Relaxed structures from a DFT study of these cases:
- H2 adsorbed on a full inhibitor layer of diethyl sulfide (bound by Et2S → C2H5S* + C2H5*; 2.6 per nm²) on bare Mo(110)
- the reaction C2H5S* + H2 → C2H6S + H* at a full inhibitor layer of diethyl sulfide (bound by Et2S → C2H5S* + C2H5*; 2.6 per nm²) on bare Mo(110)

They can include metastable forms and reference structures, such as a clean host or a free molecule. Learned potentials proposed many of the starting structures, and made any amorphous part.

A slab (C16H40Mo88S4), relaxed in r2SCAN+rVV10 with the first 44 atoms held:
148
Lattice="12.9631 0 0 -6.1003 11.8623 0 0 0 27.5" pbc="T T F"
Mo 6.482 0 6
Mo 9.15 0.539 6
Mo 11.819 1.078 6
Mo 1.525 1.618 6
Mo 4.194 2.157 6
Mo 6.863 2.696 6
Mo 9.532 3.235 6
Mo -0.762 3.774 6
Mo 1.906 4.314 6
Mo 4.575 4.853 6
Mo 7.244 5.392 6
Mo -3.05 5.931 6
Mo -0.381 6.47 6
Mo 2.288 7.01 6
Mo 4.957 7.549 6
Mo 7.625 8.088 6
Mo -2.669 8.627 6
Mo 0 9.166 6
Mo 2.669 9.706 6
Mo 5.338 10.245 6
Mo -4.957 10.784 6
Mo -2.288 11.323 6
Mo 0 0 8.223
Mo 2.669 0.539 8.223
Mo 5.338 1.078 8.223
Mo 8.007 1.618 8.223
Mo 10.676 2.157 8.223
Mo 0.381 2.696 8.223
Mo 3.05 3.235 8.223
Mo 5.719 3.774 8.223
Mo 8.388 4.314 8.223
Mo -1.906 4.853 8.223
Mo 0.763 5.392 8.223
Mo 3.431 5.931 8.223
Mo 6.1 6.47 8.223
Mo 8.769 7.01 8.223
Mo -1.525 7.549 8.223
Mo 1.144 8.088 8.223
Mo 3.813 8.627 8.223
Mo 6.482 9.166 8.223
Mo -3.813 9.706 8.223
Mo -1.144 10.245 8.223
Mo 1.525 10.784 8.223
Mo 4.194 11.323 8.223
Mo 11.822 1.074 10.392
Mo 6.877 2.686 10.423
Mo 9.527 3.243 10.449
Mo 7.236 5.412 10.438
Mo 2.286 7.002 10.424
Mo -2.646 8.611 10.431
Mo -2.322 11.319 10.448
Mo 6.474 0.003 10.468
Mo 9.149 0.542 10.459
Mo 1.532 1.62 10.474
Mo 4.193 2.148 10.476
Mo -0.773 3.767 10.461
Mo 1.904 4.322 10.456
Mo 4.571 4.854 10.454
Mo 9.905 5.94 10.459
Mo -0.361 6.455 10.451
Mo 4.954 7.564 10.474
Mo 7.65 8.095 10.476
Mo 0.004 9.164 10.454
Mo 2.672 9.702 10.476
Mo 5.342 10.241 10.459
Mo -4.938 10.785 10.462
Mo 0.016 0.068 12.568
Mo 5.379 1.123 12.593
Mo 10.648 2.083 12.601
Mo 0.296 2.737 12.597
Mo 3.064 3.18 12.625
Mo 5.715 3.785 12.598
Mo 8.442 4.295 12.572
Mo -1.848 4.865 12.618
Mo 3.412 5.891 12.599
Mo 6.155 6.511 12.613
Mo -1.575 7.527 12.594
Mo 1.079 8.086 12.602
Mo 6.421 9.16 12.641
Mo -1.143 10.276 12.586
Mo 4.209 11.303 12.628
Mo 7.977 1.576 12.662
Mo 0.763 5.395 12.653
Mo 8.787 7.024 12.698
Mo 3.82 8.635 12.657
Mo -3.783 9.712 12.696
Mo 1.555 10.833 12.663
Mo 2.671 0.633 12.797
S 9.208 2.864 14.383
C -0.195 4.354 14.447
S 5.018 5.278 14.381
S 0.333 9.59 14.39
C 4.773 9.686 14.409
S -4.76 11.119 14.4
C -3.067 7.932 14.481
H -0.075 3.24 14.628
H 8.225 6.417 14.627
C 3.076 1.943 14.688
H 3.178 3.067 14.698
H -1.292 4.495 14.665
H -2.002 7.676 14.716
H 3.267 8.049 14.69
H 5.845 9.518 14.687
H 4.599 10.76 14.693
H -3.164 8.976 14.82
H 5.225 1.624 14.976
H 2.147 1.812 15.254
C 8.965 7.014 15.257
C 3.91 8.773 15.27
C 4.265 1.412 15.487
H 1.614 4.876 15.548
H 4.202 0.331 15.629
C 0.538 5.051 15.607
H 0.382 6.133 15.57
H 9.507 6.239 15.803
H 8.314 7.576 15.932
H 4.518 8.131 15.911
H 3.199 9.34 15.872
H 6.587 0.151 16.142
H 10.187 0.709 16.1
H 2.092 11.306 16.087
C 9.067 2.542 16.216
C 5.455 5.418 16.192
C 0.495 9.863 16.23
H 5.916 6.4 16.323
C -4.57 11.084 16.257
H 8.081 2.102 16.371
H 6.213 4.649 16.356
H 1.815 0.236 16.541
H 4.361 1.881 16.479
H 11.162 2.113 16.513
H -3.729 10.417 16.46
C 1.105 11.21 16.545
H 0.187 4.69 16.583
H 1.094 9.029 16.602
H -0.519 9.764 16.623
C 10.191 1.639 16.673
H 9.1 3.524 16.694
H 6.861 9.614 16.686
H 6.283 11.284 16.659
H 3.478 5.991 16.842
H 3.775 4.253 16.887
C 7.12 10.643 16.945
C 4.23 5.23 17.061
H 1.201 11.349 17.626
H 10.088 1.398 17.734
H 7.239 10.7 18.03
H 4.493 5.302 18.12

A slab (C16H42Mo88S4), relaxed in r2SCAN+rVV10 with the first 44 atoms held:
150
Lattice="12.9631 0 0 -6.1003 11.8623 0 0 0 27.5" pbc="T T F"
Mo 6.482 0 6
Mo 9.15 0.539 6
Mo 11.819 1.078 6
Mo 1.525 1.618 6
Mo 4.194 2.157 6
Mo 6.863 2.696 6
Mo 9.532 3.235 6
Mo -0.762 3.774 6
Mo 1.906 4.314 6
Mo 4.575 4.853 6
Mo 7.244 5.392 6
Mo -3.05 5.931 6
Mo -0.381 6.47 6
Mo 2.288 7.01 6
Mo 4.957 7.549 6
Mo 7.625 8.088 6
Mo -2.669 8.627 6
Mo 0 9.166 6
Mo 2.669 9.706 6
Mo 5.338 10.245 6
Mo -4.957 10.784 6
Mo -2.288 11.323 6
Mo 0 0 8.223
Mo 2.669 0.539 8.223
Mo 5.338 1.078 8.223
Mo 8.007 1.618 8.223
Mo 10.676 2.157 8.223
Mo 0.381 2.696 8.223
Mo 3.05 3.235 8.223
Mo 5.719 3.774 8.223
Mo 8.388 4.314 8.223
Mo -1.906 4.853 8.223
Mo 0.763 5.392 8.223
Mo 3.431 5.931 8.223
Mo 6.1 6.47 8.223
Mo 8.769 7.01 8.223
Mo -1.525 7.549 8.223
Mo 1.144 8.088 8.223
Mo 3.813 8.627 8.223
Mo 6.482 9.166 8.223
Mo -3.813 9.706 8.223
Mo -1.144 10.245 8.223
Mo 1.525 10.784 8.223
Mo 4.194 11.323 8.223
Mo 11.819 1.076 10.394
Mo 6.874 2.689 10.426
Mo 7.238 5.41 10.441
Mo 2.281 7 10.431
Mo -2.646 8.609 10.429
Mo -2.323 11.318 10.449
Mo 6.471 0.002 10.464
Mo 9.15 0.543 10.454
Mo 1.531 1.615 10.472
Mo 4.189 2.148 10.475
Mo 9.528 3.243 10.451
Mo -0.77 3.769 10.456
Mo 1.901 4.319 10.46
Mo 4.57 4.854 10.459
Mo 9.904 5.942 10.455
Mo -0.36 6.452 10.455
Mo 4.955 7.565 10.472
Mo 7.649 8.095 10.474
Mo 0.005 9.162 10.455
Mo 2.672 9.703 10.472
Mo 5.343 10.243 10.459
Mo -4.94 10.783 10.465
Mo 0.016 0.068 12.572
Mo 5.375 1.122 12.592
Mo 7.977 1.579 12.646
Mo 10.644 2.08 12.609
Mo 0.294 2.722 12.587
Mo 3.065 3.173 12.624
Mo 5.713 3.784 12.602
Mo 8.449 4.291 12.579
Mo -1.853 4.861 12.598
Mo 3.436 5.899 12.592
Mo 6.157 6.518 12.613
Mo -1.576 7.53 12.59
Mo 1.086 8.111 12.599
Mo 6.42 9.155 12.644
Mo -1.143 10.268 12.587
Mo 4.206 11.298 12.623
Mo 0.766 5.389 12.699
Mo 8.792 7.016 12.698
Mo 3.819 8.641 12.653
Mo -3.782 9.706 12.695
Mo 1.552 10.843 12.66
Mo 2.674 0.627 12.797
S 9.175 2.835 14.405
C -0.239 4.293 14.421
S 5.023 5.296 14.383
S 0.338 9.629 14.399
C 4.767 9.706 14.413
S -4.754 11.114 14.4
C -3.061 7.908 14.486
H 8.237 6.385 14.614
C 3.108 1.926 14.687
H 3.217 3.051 14.688
H -0.061 3.215 14.683
H -1.305 4.46 14.71
H 1.292 5.936 14.651
H -1.989 7.663 14.707
H 5.839 9.512 14.68
H 4.639 10.788 14.683
H 3.312 8.057 14.792
H -3.171 8.946 14.838
H 5.261 1.552 14.969
H 2.184 1.801 15.262
C 0.658 5.197 15.25
C 8.989 6.964 15.251
C 3.898 8.846 15.328
C 4.296 1.398 15.492
H 4.197 0.327 15.679
H 8.998 0.226 15.769
H 1.401 4.633 15.816
H 9.541 6.17 15.76
H 3.153 9.452 15.844
H 0.085 5.848 15.913
H 8.349 7.498 15.956
H 4.499 8.297 16.059
H 7.677 2.312 16.204
C 8.768 2.323 16.154
C 5.446 5.52 16.187
C 0.453 9.972 16.229
H 10.467 1.011 16.348
H 5.863 6.525 16.282
C -4.557 11.064 16.254
H 6.235 4.79 16.387
H -3.637 10.505 16.441
H 1.378 10.524 16.399
H -0.387 10.635 16.443
C 9.381 0.977 16.465
H 4.413 1.908 16.461
H 1.695 0.238 16.562
H 7.061 9.408 16.618
H 1.21 8.018 16.748
H 6.293 10.996 16.697
H 9.152 3.118 16.798
H 3.443 6.035 16.799
H -0.548 8.157 16.831
H 3.811 4.313 16.913
C 7.204 10.444 16.934
C 0.389 8.685 17.022
C 4.223 5.314 17.054
H 9.147 0.671 17.489
H 7.339 10.452 18.019
H 6.223 0.855 18.05
H 4.471 5.436 18.112
H 0.455 8.888 18.094
H 6.569 0.776 18.703

A slab (C16H42Mo88S4), relaxed in r2SCAN+rVV10 with the first 44 atoms held:
150
Lattice="12.9631 0 0 -6.1003 11.8623 0 0 0 27.5" pbc="T T F"
Mo 6.482 0 6
Mo 9.15 0.539 6
Mo 11.819 1.078 6
Mo 1.525 1.618 6
Mo 4.194 2.157 6
Mo 6.863 2.696 6
Mo 9.532 3.235 6
Mo -0.762 3.774 6
Mo 1.906 4.314 6
Mo 4.575 4.853 6
Mo 7.244 5.392 6
Mo -3.05 5.931 6
Mo -0.381 6.47 6
Mo 2.288 7.01 6
Mo 4.957 7.549 6
Mo 7.625 8.088 6
Mo -2.669 8.627 6
Mo 0 9.166 6
Mo 2.669 9.706 6
Mo 5.338 10.245 6
Mo -4.957 10.784 6
Mo -2.288 11.323 6
Mo 0 0 8.223
Mo 2.669 0.539 8.223
Mo 5.338 1.078 8.223
Mo 8.007 1.618 8.223
Mo 10.676 2.157 8.223
Mo 0.381 2.696 8.223
Mo 3.05 3.235 8.223
Mo 5.719 3.774 8.223
Mo 8.388 4.314 8.223
Mo -1.906 4.853 8.223
Mo 0.763 5.392 8.223
Mo 3.431 5.931 8.223
Mo 6.1 6.47 8.223
Mo 8.769 7.01 8.223
Mo -1.525 7.549 8.223
Mo 1.144 8.088 8.223
Mo 3.813 8.627 8.223
Mo 6.482 9.166 8.223
Mo -3.813 9.706 8.223
Mo -1.144 10.245 8.223
Mo 1.525 10.784 8.223
Mo 4.194 11.323 8.223
Mo 11.816 1.071 10.394
Mo 6.874 2.69 10.433
Mo 9.527 3.24 10.446
Mo 7.235 5.416 10.427
Mo 2.287 6.99 10.412
Mo -2.643 8.608 10.433
Mo 0.006 9.164 10.448
Mo -2.321 11.322 10.447
Mo 6.474 0.006 10.475
Mo 9.142 0.54 10.465
Mo 1.53 1.617 10.472
Mo 4.191 2.149 10.476
Mo -0.771 3.77 10.462
Mo 1.903 4.319 10.459
Mo 4.573 4.852 10.456
Mo -3.056 5.942 10.46
Mo -0.362 6.453 10.461
Mo 4.954 7.565 10.461
Mo 7.65 8.099 10.472
Mo 2.667 9.707 10.472
Mo 5.343 10.245 10.457
Mo -4.939 10.782 10.465
Mo 0.012 0.062 12.57
Mo 5.377 1.122 12.595
Mo 10.654 2.076 12.594
Mo 0.298 2.723 12.588
Mo 3.069 3.18 12.618
Mo 5.72 3.791 12.612
Mo 8.442 4.295 12.56
Mo -1.858 4.861 12.621
Mo 3.439 5.916 12.595
Mo 6.151 6.519 12.593
Mo -1.572 7.531 12.605
Mo 1.103 8.107 12.584
Mo 3.805 8.638 12.622
Mo 6.411 9.153 12.645
Mo -1.141 10.271 12.582
Mo 4.209 11.287 12.638
Mo 7.977 1.578 12.682
Mo 0.771 5.389 12.696
Mo 8.791 7.019 12.697
Mo -3.791 9.708 12.691
Mo 1.556 10.839 12.689
Mo 2.671 0.63 12.788
S 9.227 2.92 14.371
C -0.204 4.308 14.438
S 5.021 5.336 14.397
S 0.312 9.515 14.376
C 4.724 9.67 14.432
S -4.751 11.12 14.394
C -3.076 7.912 14.493
H 1.334 5.95 14.628
H 8.23 6.379 14.609
C 3.069 1.941 14.677
H 3.21 3.062 14.688
H -0.024 3.233 14.703
H -1.264 4.479 14.741
H -2.01 7.657 14.723
H 5.809 9.446 14.654
H 4.672 10.778 14.651
H -3.185 8.95 14.843
H 5.206 1.519 14.965
H 2.136 1.832 15.241
C 0.705 5.222 15.244
C 8.965 6.971 15.251
H 3.669 7.939 15.291
C 4.236 1.367 15.476
C 3.92 8.977 15.543
H 4.116 0.293 15.626
H 2.981 9.507 15.691
H 1.454 4.666 15.811
H 9.517 6.19 15.778
H 0.14 5.885 15.904
H 8.31 7.507 15.941
H 6.819 3.148 16.025
C 5.504 5.8 16.138
H 5.646 6.882 16.132
H 7.331 1.477 16.167
C 8.951 2.887 16.21
C 0.324 9.373 16.233
C -4.549 11.061 16.246
H 6.469 5.32 16.312
H -3.606 10.539 16.427
H 4.359 1.841 16.463
C 7.528 2.487 16.527
H 1.074 8.613 16.462
H -0.663 8.977 16.487
H 4.465 8.963 16.497
H 1.662 0.237 16.564
H 9.686 2.189 16.612
H 9.191 3.894 16.558
H 7.13 9.352 16.58
H 1.576 11.086 16.597
H -0.149 11.435 16.649
H 6.309 10.91 16.687
H 3.964 11.774 16.771
H 3.493 5.847 16.913
C 7.237 10.386 16.915
C 0.607 10.694 16.909
H 4.291 4.279 17.075
C 4.447 5.359 17.127
H 3.982 11.675 17.509
H 7.343 2.521 17.605
H 7.371 10.379 18
H 0.617 10.577 17.996
H 4.739 5.615 18.149

A slab (C16H40Mo88S4), relaxed in r2SCAN+rVV10 with the first 44 atoms held:
148
Lattice="12.9631 0 0 -6.1003 11.8623 0 0 0 27.5" pbc="T T F"
Mo 6.482 0 6
Mo 9.15 0.539 6
Mo 11.819 1.078 6
Mo 1.525 1.618 6
Mo 4.194 2.157 6
Mo 6.863 2.696 6
Mo 9.532 3.235 6
Mo -0.762 3.774 6
Mo 1.906 4.314 6
Mo 4.575 4.853 6
Mo 7.244 5.392 6
Mo -3.05 5.931 6
Mo -0.381 6.47 6
Mo 2.288 7.01 6
Mo 4.957 7.549 6
Mo 7.625 8.088 6
Mo -2.669 8.627 6
Mo 0 9.166 6
Mo 2.669 9.706 6
Mo 5.338 10.245 6
Mo -4.957 10.784 6
Mo -2.288 11.323 6
Mo 0 0 8.223
Mo 2.669 0.539 8.223
Mo 5.338 1.078 8.223
Mo 8.007 1.618 8.223
Mo 10.676 2.157 8.223
Mo 0.381 2.696 8.223
Mo 3.05 3.235 8.223
Mo 5.719 3.774 8.223
Mo 8.388 4.314 8.223
Mo -1.906 4.853 8.223
Mo 0.763 5.392 8.223
Mo 3.431 5.931 8.223
Mo 6.1 6.47 8.223
Mo 8.769 7.01 8.223
Mo -1.525 7.549 8.223
Mo 1.144 8.088 8.223
Mo 3.813 8.627 8.223
Mo 6.482 9.166 8.223
Mo -3.813 9.706 8.223
Mo -1.144 10.245 8.223
Mo 1.525 10.784 8.223
Mo 4.194 11.323 8.223
Mo 11.82 1.073 10.39
Mo 6.877 2.687 10.425
Mo 9.527 3.242 10.447
Mo 7.236 5.412 10.438
Mo 2.282 6.999 10.428
Mo -2.645 8.61 10.431
Mo -2.321 11.319 10.449
Mo 6.473 0.003 10.468
Mo 9.149 0.543 10.459
Mo 1.531 1.617 10.473
Mo 4.191 2.149 10.476
Mo -0.772 3.769 10.46
Mo 1.901 4.319 10.46
Mo 4.571 4.854 10.456
Mo 9.904 5.941 10.458
Mo -0.362 6.451 10.455
Mo 4.955 7.566 10.471
Mo 7.65 8.096 10.475
Mo 0.005 9.162 10.455
Mo 2.673 9.704 10.472
Mo 5.343 10.242 10.459
Mo -4.937 10.784 10.463
Mo 0.013 0.069 12.569
Mo 5.376 1.123 12.59
Mo 10.644 2.085 12.602
Mo 0.292 2.726 12.589
Mo 3.064 3.177 12.623
Mo 5.715 3.785 12.599
Mo 8.445 4.292 12.572
Mo -1.857 4.865 12.61
Mo 3.435 5.897 12.586
Mo 6.159 6.517 12.614
Mo -1.58 7.529 12.594
Mo 1.085 8.108 12.59
Mo 6.419 9.158 12.642
Mo -1.142 10.274 12.59
Mo 4.207 11.301 12.627
Mo 7.974 1.575 12.662
Mo 0.762 5.391 12.699
Mo 8.789 7.023 12.698
Mo 3.821 8.637 12.654
Mo -3.783 9.713 12.696
Mo 1.553 10.836 12.664
Mo 2.672 0.632 12.799
S 9.202 2.858 14.386
C -0.231 4.313 14.435
S 5.022 5.284 14.38
S 0.338 9.596 14.396
C 4.775 9.689 14.41
S -4.761 11.119 14.4
C -3.069 7.926 14.485
H 1.322 5.94 14.633
H 8.228 6.404 14.622
C 3.07 1.944 14.69
H 3.169 3.069 14.694
H -0.046 3.238 14.7
H -1.295 4.48 14.731
H -2.002 7.673 14.716
H 3.279 8.058 14.732
H 5.848 9.519 14.682
H 4.611 10.765 14.688
H -3.172 8.968 14.828
H 5.216 1.636 14.983
C 0.67 5.23 15.248
H 2.139 1.812 15.254
C 8.967 6.999 15.256
C 3.919 8.789 15.296
C 4.258 1.422 15.495
H 4.199 0.34 15.641
H 1.401 4.676 15.838
H 9.512 6.22 15.794
H 0.099 5.91 15.885
H 8.316 7.552 15.938
H 4.536 8.164 15.947
H 3.215 9.37 15.893
H 6.587 0.176 16.13
H 10.197 0.713 16.094
H 2.093 11.336 16.067
C 9.072 2.542 16.223
C 5.453 5.428 16.192
C 0.503 9.889 16.234
H 5.91 6.41 16.325
C -4.571 11.084 16.256
H 8.086 2.104 16.383
H 6.21 4.659 16.362
H 1.75 0.25 16.547
H 4.35 1.895 16.486
H 11.167 2.115 16.522
H -3.69 10.469 16.455
C 1.11 11.24 16.534
H 1.104 9.06 16.615
H -0.511 9.792 16.631
C 10.197 1.638 16.675
H 9.108 3.525 16.698
H 6.945 9.525 16.66
H 6.276 11.16 16.675
H 3.472 5.999 16.829
H 3.771 4.26 16.876
C 7.149 10.56 16.941
C 4.223 5.239 17.054
H 1.216 11.389 17.614
H 10.092 1.387 17.734
H 7.273 10.598 18.027
H 4.477 5.309 18.115

A slab (C16H40Mo88S4), relaxed in r2SCAN+rVV10 with the first 44 atoms held:
148
Lattice="12.9631 0 0 -6.1003 11.8623 0 0 0 27.5" pbc="T T F"
Mo 6.482 0 6
Mo 9.15 0.539 6
Mo 11.819 1.078 6
Mo 1.525 1.618 6
Mo 4.194 2.157 6
Mo 6.863 2.696 6
Mo 9.532 3.235 6
Mo -0.762 3.774 6
Mo 1.906 4.314 6
Mo 4.575 4.853 6
Mo 7.244 5.392 6
Mo -3.05 5.931 6
Mo -0.381 6.47 6
Mo 2.288 7.01 6
Mo 4.957 7.549 6
Mo 7.625 8.088 6
Mo -2.669 8.627 6
Mo 0 9.166 6
Mo 2.669 9.706 6
Mo 5.338 10.245 6
Mo -4.957 10.784 6
Mo -2.288 11.323 6
Mo 0 0 8.223
Mo 2.669 0.539 8.223
Mo 5.338 1.078 8.223
Mo 8.007 1.618 8.223
Mo 10.676 2.157 8.223
Mo 0.381 2.696 8.223
Mo 3.05 3.235 8.223
Mo 5.719 3.774 8.223
Mo 8.388 4.314 8.223
Mo -1.906 4.853 8.223
Mo 0.763 5.392 8.223
Mo 3.431 5.931 8.223
Mo 6.1 6.47 8.223
Mo 8.769 7.01 8.223
Mo -1.525 7.549 8.223
Mo 1.144 8.088 8.223
Mo 3.813 8.627 8.223
Mo 6.482 9.166 8.223
Mo -3.813 9.706 8.223
Mo -1.144 10.245 8.223
Mo 1.525 10.784 8.223
Mo 4.194 11.323 8.223
Mo 11.821 1.075 10.39
Mo 6.875 2.687 10.426
Mo 7.235 5.412 10.44
Mo -0.358 6.455 10.45
Mo 2.29 6.999 10.43
Mo -2.646 8.611 10.428
Mo -2.322 11.319 10.446
Mo 6.474 0.004 10.467
Mo 9.148 0.544 10.458
Mo 1.532 1.62 10.473
Mo 4.192 2.149 10.478
Mo 9.527 3.242 10.451
Mo -0.773 3.767 10.462
Mo 1.905 4.32 10.459
Mo 4.571 4.853 10.46
Mo 9.906 5.94 10.458
Mo 4.956 7.565 10.474
Mo 7.65 8.097 10.475
Mo 0.006 9.162 10.454
Mo 2.671 9.702 10.476
Mo 5.342 10.24 10.458
Mo -4.94 10.784 10.459
Mo 0.006 0.07 12.56
Mo 5.383 1.123 12.589
Mo 10.645 2.086 12.602
Mo 0.297 2.737 12.595
Mo 3.068 3.173 12.632
Mo 5.712 3.785 12.61
Mo 8.441 4.296 12.571
Mo -1.846 4.868 12.619
Mo 3.414 5.888 12.604
Mo 6.152 6.514 12.61
Mo -1.574 7.524 12.591
Mo 1.078 8.087 12.604
Mo 6.424 9.164 12.645
Mo -1.142 10.271 12.582
Mo 4.207 11.307 12.625
Mo 7.973 1.576 12.668
Mo 0.766 5.393 12.654
Mo 8.789 7.025 12.699
Mo 3.819 8.639 12.654
Mo -3.781 9.711 12.69
Mo 1.554 10.835 12.663
Mo 2.659 0.624 12.785
S 9.207 2.873 14.382
S 5.068 5.285 14.413
S 0.331 9.598 14.391
C 4.758 9.694 14.407
S -4.787 11.101 14.393
C -0.182 4.352 14.452
C -3.055 7.94 14.477
H -0.066 3.239 14.633
H 8.236 6.425 14.605
C 3.04 1.912 14.687
H 3.23 3.022 14.725
H -1.278 4.497 14.673
H -1.99 7.683 14.712
H 3.263 8.04 14.664
H 5.824 9.513 14.694
H 4.59 10.769 14.69
H -3.155 8.983 14.817
H 5.156 1.527 15.049
H 2.092 1.826 15.229
C 8.974 7.021 15.244
C 3.872 8.789 15.251
H 4.1 0.177 15.487
C 4.173 1.267 15.485
H 1.633 4.863 15.555
C 0.558 5.051 15.608
H 0.415 6.134 15.56
H 9.512 6.24 15.788
H 3.129 9.36 15.806
H 8.317 7.575 15.917
H 4.458 8.169 15.933
H 6.834 5.386 16.017
H 6.57 0.169 16.133
H 10.169 0.708 16.1
C 5.751 5.446 16.142
H 2.073 11.317 16.115
C 9.072 2.555 16.217
C 0.466 9.881 16.233
C -4.606 11.074 16.251
H 8.081 2.126 16.377
H 1.716 0.242 16.535
H 4.206 1.606 16.53
H 11.164 2.103 16.498
H 5.487 6.445 16.493
H -3.728 10.459 16.459
H 0.198 4.704 16.585
H 1.054 9.046 16.62
H -0.555 9.789 16.609
C 1.076 11.227 16.552
C 10.189 1.64 16.668
H 5.55 3.378 16.681
H 9.117 3.537 16.693
H 6.906 9.52 16.664
H 6.239 11.157 16.662
C 7.11 10.558 16.936
C 5.231 4.353 17.047
H 4.139 4.359 17.093
H 1.151 11.372 17.634
H 10.092 1.405 17.732
H 7.232 10.606 18.021
H 5.617 4.481 18.063

A slab (C14H36Mo88S3), relaxed in r2SCAN+rVV10 with the first 44 atoms held:
141
Lattice="12.9631 0 0 -6.1003 11.8623 0 0 0 27.5" pbc="T T F"
Mo 6.482 0 6
Mo 9.15 0.539 6
Mo 11.819 1.078 6
Mo 1.525 1.618 6
Mo 4.194 2.157 6
Mo 6.863 2.696 6
Mo 9.532 3.235 6
Mo -0.762 3.774 6
Mo 1.906 4.314 6
Mo 4.575 4.853 6
Mo 7.244 5.392 6
Mo -3.05 5.931 6
Mo -0.381 6.47 6
Mo 2.288 7.01 6
Mo 4.957 7.549 6
Mo 7.625 8.088 6
Mo -2.669 8.627 6
Mo 0 9.166 6
Mo 2.669 9.706 6
Mo 5.338 10.245 6
Mo -4.957 10.784 6
Mo -2.288 11.323 6
Mo 0 0 8.223
Mo 2.669 0.539 8.223
Mo 5.338 1.078 8.223
Mo 8.007 1.618 8.223
Mo 10.676 2.157 8.223
Mo 0.381 2.696 8.223
Mo 3.05 3.235 8.223
Mo 5.719 3.774 8.223
Mo 8.388 4.314 8.223
Mo -1.906 4.853 8.223
Mo 0.763 5.392 8.223
Mo 3.431 5.931 8.223
Mo 6.1 6.47 8.223
Mo 8.769 7.01 8.223
Mo -1.525 7.549 8.223
Mo 1.144 8.088 8.223
Mo 3.813 8.627 8.223
Mo 6.482 9.166 8.223
Mo -3.813 9.706 8.223
Mo -1.144 10.245 8.223
Mo 1.525 10.784 8.223
Mo 4.194 11.323 8.223
Mo 11.821 1.072 10.391
Mo 7.237 5.428 10.43
Mo -0.365 6.454 10.448
Mo 2.302 6.995 10.436
Mo -2.645 8.61 10.436
Mo 6.474 -0.001 10.463
Mo 9.141 0.544 10.461
Mo 1.529 1.623 10.487
Mo 4.184 2.142 10.472
Mo 6.861 2.709 10.451
Mo 9.523 3.242 10.452
Mo -0.775 3.765 10.464
Mo 1.898 4.31 10.461
Mo 4.567 4.855 10.452
Mo 9.906 5.937 10.461
Mo 4.974 7.571 10.461
Mo 7.655 8.099 10.473
Mo 0.006 9.157 10.454
Mo 2.673 9.699 10.474
Mo 5.339 10.245 10.46
Mo -4.941 10.781 10.463
Mo -2.32 11.322 10.452
Mo 0.015 0.058 12.582
Mo 5.37 1.118 12.589
Mo 10.639 2.079 12.604
Mo 0.274 2.712 12.595
Mo 5.757 3.809 12.567
Mo 8.417 4.304 12.603
Mo -1.84 4.859 12.623
Mo 3.448 5.928 12.559
Mo 6.115 6.458 12.563
Mo -1.571 7.517 12.597
Mo 1.086 8.086 12.604
Mo 6.427 9.159 12.622
Mo -1.141 10.276 12.583
Mo 4.211 11.295 12.628
Mo 7.963 1.564 12.662
Mo 3.116 3.206 12.658
Mo 0.743 5.392 12.672
Mo 8.786 7.022 12.696
Mo 3.827 8.616 12.677
Mo -3.783 9.716 12.701
Mo 1.556 10.824 12.663
Mo 2.668 0.626 12.798
H 2.407 4.785 13.667
S 9.185 2.849 14.378
S 0.33 9.579 14.39
C 4.801 9.639 14.423
S -4.752 11.123 14.41
C -0.221 4.35 14.462
C -3.076 7.937 14.478
H -0.085 3.235 14.626
H -1.333 4.463 14.637
H 8.212 6.418 14.603
H 3.276 7.999 14.627
C 3.16 1.876 14.671
H 3.358 2.994 14.673
H -2.016 7.667 14.716
H 5.875 9.472 14.69
H 4.612 10.7 14.723
H -3.164 8.98 14.822
H 5.301 1.438 14.909
C 8.941 7.026 15.242
C 3.945 8.686 15.242
H 2.244 1.813 15.269
C 4.34 1.296 15.449
H 4.225 0.224 15.623
H 0.332 6.112 15.625
C 0.42 5.024 15.69
H 1.482 4.784 15.758
H 9.47 6.253 15.802
H 4.55 7.991 15.828
H 8.275 7.589 15.899
H 3.24 9.216 15.883
H 10.202 0.729 16.111
H 2.15 11.232 16.067
H 6.664 0.114 16.182
C 9.036 2.535 16.208
C 0.524 9.824 16.231
C -4.56 11.106 16.266
H 4.498 1.794 16.417
H 8.06 2.071 16.356
H 1.811 0.265 16.54
H 11.14 2.161 16.518
H -3.71 10.453 16.474
H -0.063 4.7 16.621
H 1.106 8.97 16.582
H -0.487 9.748 16.64
C 1.174 11.151 16.551
C 10.181 1.664 16.676
H 9.037 3.521 16.677
H 6.89 9.62 16.71
H 6.292 11.282 16.671
C 7.136 10.654 16.959
H 1.304 11.268 17.632
H 10.078 1.43 17.739
H 7.258 10.72 18.043
